Relaxed surfaces of MoCoB2 (Pnma)

Miller indices refer to the conventional cell with roughly a = 5.9 Å, b = 3.1 Å, c = 7.9 Å. A slab's termination, or an adsorbate's site, needn't be the most stable one. Unless it was free, the lattice is the bulk crystal's, which may come from another functional.

A (001) slab (16 B, 8 Co and 8 Mo atoms), relaxed in r2SCAN:
32
Lattice="3.107 0 0 0 5.8457 0 0 0 29.2891" pbc="T T F"
B 2.33 2.046 7.375
Co 2.33 0 7.645
B 0.777 1.36 7.716
Mo 0.777 3.596 7.85
B 2.33 4.47 9.321
Co 0.777 5.821 9.506
Mo 2.33 2.098 9.748
B 0.777 3.891 10.08
B 0.777 0.956 11.26
Mo 2.33 5.1 11.615
Co 0.777 2.859 11.754
B 2.33 1.573 12.041
B 0.777 4.3 13.274
Co 2.33 3.005 13.569
Mo 0.777 0.778 13.669
B 2.33 4.91 14.034
B 2.33 1.987 15.255
Mo 0.777 3.701 15.62
Co 2.33 0.082 15.719
B 0.777 1.377 16.014
B 2.33 4.496 17.247
Co 0.777 5.782 17.535
Mo 2.33 2.178 17.673
B 0.777 3.879 18.029
B 0.777 0.969 19.208
Mo 2.33 5.021 19.541
Co 0.777 2.898 19.783
B 2.33 1.547 19.968
Mo 0.777 0.673 21.439
Co 2.33 2.923 21.644
B 0.777 4.283 21.572
B 2.33 4.969 21.913

A (210) slab (40 B, 20 Co and 20 Mo atoms), relaxed in r2SCAN:
80
Lattice="7.9611 0 0 0 8.5315 0 0 0 24.269" pbc="T T F"
Co 7.043 0.297 7.198
Co 4.898 4.562 7.196
B 7.313 2.318 7.518
B 4.628 6.583 7.517
B 2.716 2.001 7.763
B 1.265 6.268 7.763
B 6.641 3.866 7.89
B 5.3 8.132 7.889
Mo 5.009 1.926 8.011
Mo 6.932 6.192 8.011
Mo 0.995 3.969 8.129
Mo 2.985 8.234 8.13
B 3.335 3.565 8.207
B 0.645 7.831 8.207
Co 0.928 1.358 8.344
Co 3.053 5.623 8.344
Co 7.095 2.593 9.487
Co 4.846 6.859 9.487
B 4.623 0.323 9.567
B 7.319 4.589 9.567
B 1.368 0.079 9.801
B 2.612 4.344 9.801
Mo 4.98 4.203 9.898
Mo 6.961 8.469 9.898
Mo 2.929 2.035 10.081
Mo 1.052 6.301 10.081
B 5.366 1.9 10.162
B 6.576 6.166 10.161
B 0.638 1.628 10.423
B 3.343 5.894 10.423
Co 0.919 3.647 10.628
Co 3.062 7.913 10.628
Co 4.896 0.616 11.553
B 4.61 2.64 11.642
Co 7.046 4.882 11.553
B 7.332 6.905 11.642
B 1.361 2.336 12.015
B 2.619 6.602 12.015
Mo 1.008 0.046 12.131
Mo 6.953 2.217 12.138
Mo 2.972 4.312 12.131
Mo 4.989 6.483 12.138
B 5.342 4.193 12.254
B 6.6 8.458 12.254
B 0.629 3.889 12.627
B 3.351 8.155 12.627
Co 3.065 1.647 12.716
Co 0.915 5.913 12.716
Co 4.899 2.881 13.641
Co 7.042 7.147 13.641
B 7.323 0.635 13.846
B 4.618 4.901 13.846
B 2.595 0.363 14.107
B 1.385 4.629 14.108
Mo 5.032 0.228 14.188
Mo 6.909 4.493 14.188
Mo 1 2.326 14.371
Mo 2.981 6.592 14.371
B 6.593 2.185 14.468
B 5.349 6.45 14.468
B 3.338 1.94 14.703
B 0.642 6.206 14.702
Co 3.115 3.935 14.782
Co 0.866 8.201 14.782
Co 7.033 0.905 15.925
Co 4.908 5.172 15.925
Mo 4.976 2.56 16.139
B 7.316 2.964 16.062
Mo 6.966 6.825 16.14
B 4.626 7.23 16.062
Mo 2.952 0.337 16.258
Mo 1.029 4.603 16.258
B 2.661 2.663 16.38
B 1.321 6.928 16.379
B 5.245 0.262 16.506
B 6.696 4.527 16.506
B 3.333 4.211 16.752
B 0.648 8.477 16.751
Co 0.918 1.966 17.071
Co 3.063 6.232 17.073

A (102) slab (32 B, 16 Co and 16 Mo atoms, net moment 1.5 μB), relaxed in r2SCAN:
64
Lattice="3.107 0 0 0 14.1445 0 0 0 26.9858" pbc="T T F"
Mo 2.33 9.301 7.581
Mo 2.33 12.747 7.613
Co 2.33 6.447 7.701
Co 2.33 2.878 7.81
B 0.777 10.944 7.863
B 0.777 7.711 8.136
B 2.33 0.771 8.252
B 0.777 14.083 8.374
B 2.33 4.678 8.606
B 0.777 3.82 8.725
B 2.33 10.994 8.97
Co 0.777 1.715 9.206
B 2.33 7.755 9.171
Co 0.777 12.177 9.507
Mo 0.777 5.905 9.8
Mo 0.777 9.415 9.932
Mo 2.33 14.08 10.519
Mo 2.33 3.471 10.612
Co 2.33 11.281 11.033
B 0.777 1.57 11.189
Co 2.33 7.641 11.154
B 0.777 12.531 11.515
B 2.33 5.596 11.616
B 2.33 9.471 11.846
B 0.777 4.651 11.872
B 0.777 8.526 12.121
B 2.33 1.65 12.174
B 2.33 12.626 12.46
Co 0.777 6.476 12.574
Co 0.777 2.843 12.69
Mo 0.777 0.112 13.113
Mo 0.777 10.677 13.078
Mo 2.33 4.72 13.873
Mo 2.33 8.3 13.908
Co 2.33 1.989 14.296
Co 2.33 12.5 14.412
B 0.777 6.351 14.525
B 0.777 3.182 14.812
B 2.33 10.45 14.864
B 2.33 0.181 15.114
B 0.777 9.505 15.14
B 0.777 13.381 15.37
B 2.33 6.446 15.471
B 2.33 3.262 15.797
Co 0.777 11.335 15.832
Co 0.777 7.695 15.953
Mo 0.777 1.361 16.374
Mo 0.777 4.896 16.467
Mo 2.33 9.561 17.054
Mo 2.33 13.071 17.186
Co 2.33 6.799 17.479
Co 2.33 3.116 17.78
B 0.777 11.221 17.815
B 0.777 7.982 18.016
B 2.33 1.012 18.261
B 0.777 0.154 18.38
B 2.33 4.893 18.612
B 0.777 4.061 18.734
B 2.33 11.266 18.85
B 2.33 8.033 19.123
Co 0.777 1.953 19.176
Co 0.777 12.53 19.285
Mo 0.777 6.229 19.373
Mo 0.777 9.675 19.405

A (112) slab (40 B, 20 Co and 20 Mo atoms, net moment 2.3 μB), relaxed in r2SCAN:
80
Lattice="6.6201 0 0 2.9165 9.6689 0 0 0 25.5861" pbc="T T F"
B 3.271 1.245 7.491
B 8.788 9.163 7.858
B 1.649 4.197 7.957
B 5.075 6.697 7.968
Mo 1.178 1.118 8.133
Co 6.092 3.411 8.1
Co 5.085 1.202 8.206
Co 3.03 5.743 8.213
Mo 6.456 8.625 8.157
B 8.476 7.547 8.35
Co 3.793 8.15 8.353
B 4.923 5.033 8.515
Mo 3.414 3.187 8.666
Mo 7.016 5.848 8.662
B 3.224 0.947 9.209
B 1.039 3.213 9.23
B 4.802 9.4 9.641
B 6.317 2.118 9.66
B 7.427 7.691 9.989
B 3.809 5.11 10.055
Co 2.572 6.845 10.287
Mo 9.192 9.484 10.289
Mo 5.153 7.045 10.358
Co 4.5 1.863 10.548
Co 1.909 4.505 10.47
Co 6.515 9.309 10.633
Mo 5.801 4.206 10.749
Mo 1.784 1.821 10.89
B 7.27 6.113 10.903
B 3.576 3.565 11.057
B 4.62 9.143 11.4
B 6.164 1.82 11.531
B 3.385 7.89 11.811
B 4.871 0.55 12.022
B 5.997 6.074 12.247
B 2.296 3.581 12.383
Mo 7.797 7.845 12.441
Mo 3.734 5.484 12.456
Co 7.695 5.189 12.694
Co 2.981 0.358 12.781
Co 5.097 7.754 12.805
Co 7.003 2.923 12.892
Mo 0.282 0.267 13.145
Mo 4.344 2.628 13.131
B 5.782 4.531 13.203
B 2.082 2.038 13.339
B 3.207 7.561 13.564
B 4.693 0.222 13.775
B 1.914 6.292 14.055
B 6.375 8.638 14.186
B 4.503 4.547 14.529
B 0.809 1.999 14.683
Mo 6.294 6.291 14.696
Mo 2.278 3.906 14.838
Co 3.578 6.249 15.038
Co 4.48 8.472 14.953
Co 6.169 3.607 15.116
Mo 2.926 1.067 15.229
Co 5.506 1.266 15.299
Mo 8.423 8.297 15.297
B 4.269 3.002 15.531
B 0.651 0.421 15.597
B 8.382 5.994 15.926
B 6.193 8.381 15.946
B 7.039 4.899 16.356
B 4.855 7.165 16.377
Mo 1.062 2.264 16.925
Mo 4.664 4.925 16.92
B 3.155 3.079 17.071
B 6.222 0.565 17.236
Co 7.202 9.631 17.233
Co 5.048 2.369 17.373
Co 2.993 6.91 17.38
Mo 4.539 9.156 17.429
Co 1.986 4.7 17.486
Mo 6.901 6.994 17.453
B 3.003 1.415 17.618
B 6.43 3.915 17.63
B 8.827 8.618 17.728
B 4.808 6.867 18.095
